Relaxed crystal structures

Hg2Zn (P63/mmc), relaxed in r2SCAN+rVV10:
{"group": "P6_3/mmc", "cell": {"a": 3.399, "c": 12.531}, "sites": [["Zn", "2b", 0, 0, 0.25], ["Hg", "4f", "1/3", "2/3", 0.0932]]}

VO2 (P63/mmc), relaxed in r2SCAN+rVV10:
{"group": "P6_3/mmc", "cell": {"a": 2.719, "c": 9.566}, "sites": [["V", "2b", 0, 0, 0.25], ["O", "4f", "1/3", "2/3", 0.1322]]}

VSe2 (P63/mmc), relaxed in r2SCAN+D4:
{"group": "P6_3/mmc", "cell": {"a": 3.34, "c": 12.865}, "sites": [["V", "2b", 0, 0, 0.25], ["Se", "4f", "1/3", "2/3", 0.1272]]}
